Relaxed surfaces of CsGaSb4 (Pnma)

Miller indices refer to the conventional cell with roughly a = 10.9 Å, b = 4.2 Å, c = 18.6 Å. A slab's termination, or an adsorbate's site, needn't be the most stable one. Unless it was free, the lattice is the bulk crystal's, which may come from another functional.

A (001) slab (8 Cs, 8 Ga and 32 Sb atoms), relaxed in r2SCAN with the first 24 atoms held:
48
Lattice="8.5176 0 0 0 10.9604 0 0 0 35.0851" pbc="T T F"
Sb 1.065 6.393 13.825
Sb 5.324 6.393 13.825
Sb 3.194 9.978 14.07
Sb 7.453 9.978 14.07
Sb 3.194 4.498 14.201
Sb 7.453 4.498 14.201
Sb 1.065 0.912 14.446
Sb 5.324 0.912 14.446
Ga 1.065 7.345 16.321
Ga 5.324 7.345 16.321
Sb 3.194 8.917 16.714
Sb 7.453 8.917 16.714
Cs 3.194 1.936 17.543
Cs 7.453 1.936 17.543
Sb 1.065 5.172 17.9
Sb 5.324 5.172 17.9
Sb 3.194 5.789 19.724
Sb 7.453 5.789 19.724
Cs 1.065 9.024 20.081
Cs 5.324 9.024 20.081
Sb 1.065 2.044 20.909
Sb 5.324 2.044 20.909
Ga 3.194 3.616 21.303
Ga 7.453 3.616 21.303
Cs 5.324 2.937 8.271
Sb 3.203 10.73 8.547
Sb 7.444 10.73 8.547
Sb 5.324 10.607 10.431
Sb 1.065 10.665 10.391
Cs 3.171 7.428 10.788
Cs 7.476 7.428 10.788
Sb 3.188 3.446 11.546
Sb 7.459 3.446 11.546
Ga 1.065 1.89 11.946
Ga 5.324 1.876 11.964
Sb 3.207 10.172 23.112
Sb 7.44 10.172 23.112
Sb 1.065 6.368 23.452
Sb 5.324 6.427 23.485
Sb 1.065 1.092 23.581
Sb 5.324 1.122 23.595
Sb 3.227 4.461 23.841
Sb 7.42 4.461 23.841
Ga 3.223 8.668 25.239
Ga 7.424 8.668 25.239
Sb 1.065 7.456 26.14
Sb 5.324 7.412 26.201
Cs 1.065 3.591 26.78

A (103) slab (8 Cs, 8 Ga and 32 Sb atoms), relaxed in r2SCAN with the first 18 atoms held:
48
Lattice="4.2588 0 0 0 37.8293 0 0 0 26.9272" pbc="T T F"
Cs 1.065 32.01 11.403
Sb 3.194 9.205 11.699
Sb 3.194 20.34 11.68
Ga 3.194 6.536 11.997
Sb 1.065 22.174 12.29
Sb 1.065 3.134 12.652
Sb 1.065 35.88 12.651
Ga 3.194 37.44 13.086
Cs 3.194 16.462 13.318
Cs 1.065 11.84 13.609
Ga 1.065 28.691 13.841
Sb 3.194 25.169 14.276
Sb 3.194 30.252 14.276
Sb 3.194 6.129 14.637
Ga 1.065 21.767 14.93
Sb 1.065 7.962 15.247
Sb 1.065 19.098 15.228
Cs 3.194 34.121 15.524
Cs 1.065 2.194 8.454
Sb 3.194 15.497 8.699
Sb 3.194 20.766 8.817
Ga 1.065 19.224 8.931
Sb 3.194 34.566 9.006
Sb 1.065 9.404 9.767
Ga 1.065 12.057 9.754
Sb 3.194 28.791 9.822
Sb 1.065 36.259 9.796
Sb 1.065 16.88 10.083
Cs 3.194 24.714 10.128
Sb 3.194 13.376 10.59
Sb 1.065 5.373 10.862
Sb 1.065 27.711 11.33
Sb 3.194 1.67 11.423
Sb 1.065 26.633 15.504
Sb 3.194 0.592 15.597
Sb 3.194 22.929 16.066
Sb 1.065 14.926 16.338
Cs 1.065 3.588 16.8
Sb 3.194 11.423 16.844
Sb 3.194 29.872 17.131
Sb 1.065 37.341 17.105
Ga 3.194 16.245 17.173
Sb 3.194 18.898 17.16
Sb 1.065 31.566 17.921
Ga 3.194 9.078 17.996
Sb 1.065 7.537 18.11
Sb 1.065 12.805 18.229
Cs 3.194 26.109 18.473

A (001) slab (4 Cs, 4 Ga and 16 Sb atoms), relaxed in r2SCAN with the first 12 atoms held:
24
Lattice="4.2588 0 0 0 10.9604 0 0 0 34.257" pbc="T T F"
Sb 1.065 6.393 13.825
Sb 3.194 9.978 14.07
Sb 3.194 4.498 14.201
Sb 1.065 0.912 14.446
Ga 1.065 7.345 16.321
Sb 3.194 8.917 16.714
Cs 3.194 1.936 17.543
Sb 1.065 5.172 17.9
Sb 3.194 5.789 19.724
Cs 1.065 9.024 20.081
Sb 1.065 2.044 20.909
Ga 3.194 3.616 21.303
Cs 1.065 2.844 8.39
Sb 3.194 10.658 8.513
Sb 1.065 10.554 10.429
Cs 3.194 7.438 10.818
Sb 3.194 3.425 11.56
Ga 1.065 1.821 11.936
Sb 3.194 10.171 23.086
Sb 1.065 6.327 23.378
Sb 1.065 1.072 23.581
Sb 3.194 4.451 23.861
Ga 3.194 8.658 25.231
Sb 1.065 7.363 26.091

A (101) slab (8 Cs, 8 Ga and 32 Sb atoms), relaxed in r2SCAN with the first 22 atoms held:
48
Lattice="4.2588 0 0 0 21.6797 0 0 0 33.8871" pbc="T T F"
Ga 1.065 13.931 12.565
Sb 3.194 10.209 12.943
Sb 3.194 17.205 13.698
Sb 3.194 6.076 13.949
Sb 3.194 14.387 14.12
Cs 1.065 2.887 14.631
Ga 1.065 20.473 15.083
Sb 1.065 7.359 15.394
Sb 1.065 17.839 15.524
Cs 1.065 11.536 15.915
Sb 3.194 21.607 16.241
Sb 1.065 5.614 17.647
Cs 3.194 15.685 17.972
Sb 3.194 9.382 18.363
Sb 3.194 19.862 18.493
Ga 3.194 6.748 18.804
Cs 3.194 2.654 19.256
Sb 1.065 12.834 19.767
Sb 1.065 21.145 19.938
Sb 1.065 10.016 20.189
Sb 1.065 17.012 20.945
Ga 3.194 13.289 21.323
Sb 1.065 0.032 8.581
Cs 3.194 9.963 8.674
Sb 3.194 4.089 8.761
Ga 3.194 1.459 8.992
Sb 3.194 13.858 9.218
Cs 3.194 18.669 9.756
Sb 1.065 15.369 10.292
Sb 1.065 7.307 10.357
Sb 1.065 4.485 10.65
Sb 1.065 11.492 11.47
Sb 3.194 0.795 11.752
Ga 3.194 7.753 11.898
Sb 1.065 20.66 12.403
Sb 3.194 6.561 21.484
Ga 1.065 19.468 21.989
Sb 1.065 4.746 22.135
Sb 3.194 15.729 22.417
Sb 3.194 1.056 23.237
Sb 3.194 19.914 23.53
Sb 3.194 11.852 23.595
Cs 1.065 8.552 24.131
Sb 1.065 13.363 24.669
Ga 1.065 4.082 24.895
Sb 1.065 1.452 25.126
Cs 1.065 17.258 25.213
Sb 3.194 5.509 25.306

A (102) slab (8 Cs, 8 Ga and 32 Sb atoms), relaxed in r2SCAN with the first 23 atoms held:
48
Lattice="4.2588 0 0 0 28.8167 0 0 0 29.2805" pbc="T T F"
Sb 3.194 12.485 12.053
Sb 3.194 21.306 12.148
Sb 3.194 26.788 12.285
Cs 1.065 3.774 12.35
Cs 3.194 8.368 12.933
Sb 1.065 14.171 12.998
Sb 1.065 19.652 13.135
Sb 1.065 28.473 13.229
Cs 1.065 23.999 13.976
Sb 1.065 10.597 15.304
Sb 3.194 2.543 15.37
Ga 1.065 13.275 15.514
Sb 3.194 16.739 15.511
Sb 1.065 6.264 15.564
Ga 1.065 20.281 15.746
Sb 1.065 27.564 15.93
Sb 3.194 21.732 16.467
Ga 3.194 0.199 16.651
Sb 3.194 14.215 16.834
Sb 1.065 3.74 16.886
Ga 3.194 7.205 16.883
Sb 1.065 17.936 17.027
Sb 3.194 9.882 17.093
Sb 1.065 2.048 7.88
Sb 3.194 8.316 8.141
Sb 3.194 23.424 8.164
Sb 1.065 26.943 8.405
Ga 1.065 4.585 8.553
Ga 1.065 11.881 9.171
Sb 3.194 13.418 9.308
Sb 1.065 19.579 9.341
Ga 3.194 21.073 9.334
Sb 3.194 5.823 9.549
Sb 3.194 1.687 9.792
Sb 1.065 9.335 9.79
Sb 1.065 24.456 9.793
Ga 3.194 27.75 9.766
Cs 3.194 17.008 11.188
Cs 3.194 25.184 18.796
Cs 1.065 12 19.23
Sb 3.194 20.808 19.182
Sb 3.194 0.732 19.285
Sb 3.194 6.536 19.466
Cs 3.194 17.17 19.922
Sb 1.065 8.28 20.126
Sb 1.065 22.116 20.512
Sb 1.065 28.216 20.578
Cs 1.065 3.548 20.859
